Relaxed surfaces of Sc2N (R-3m)

Miller indices refer to the conventional cell with roughly a = 3.2 Å, c = 16.0 Å. A slab's termination, or an adsorbate's site, needn't be the most stable one. Unless it was free, the lattice is the bulk crystal's, which may come from another functional.

A (0001) slab (2 N and 4 Sc atoms), relaxed in r2SCAN:
6
Lattice="3.2197 0 0 -1.6098 2.7883 0 0 0 22.6701" pbc="T T F"
Sc 0 0 7.423
N 0 1.859 8.692
Sc 1.61 0.929 9.869
Sc 0 1.859 12.801
N 1.61 0.929 13.978
Sc 0 0 15.247
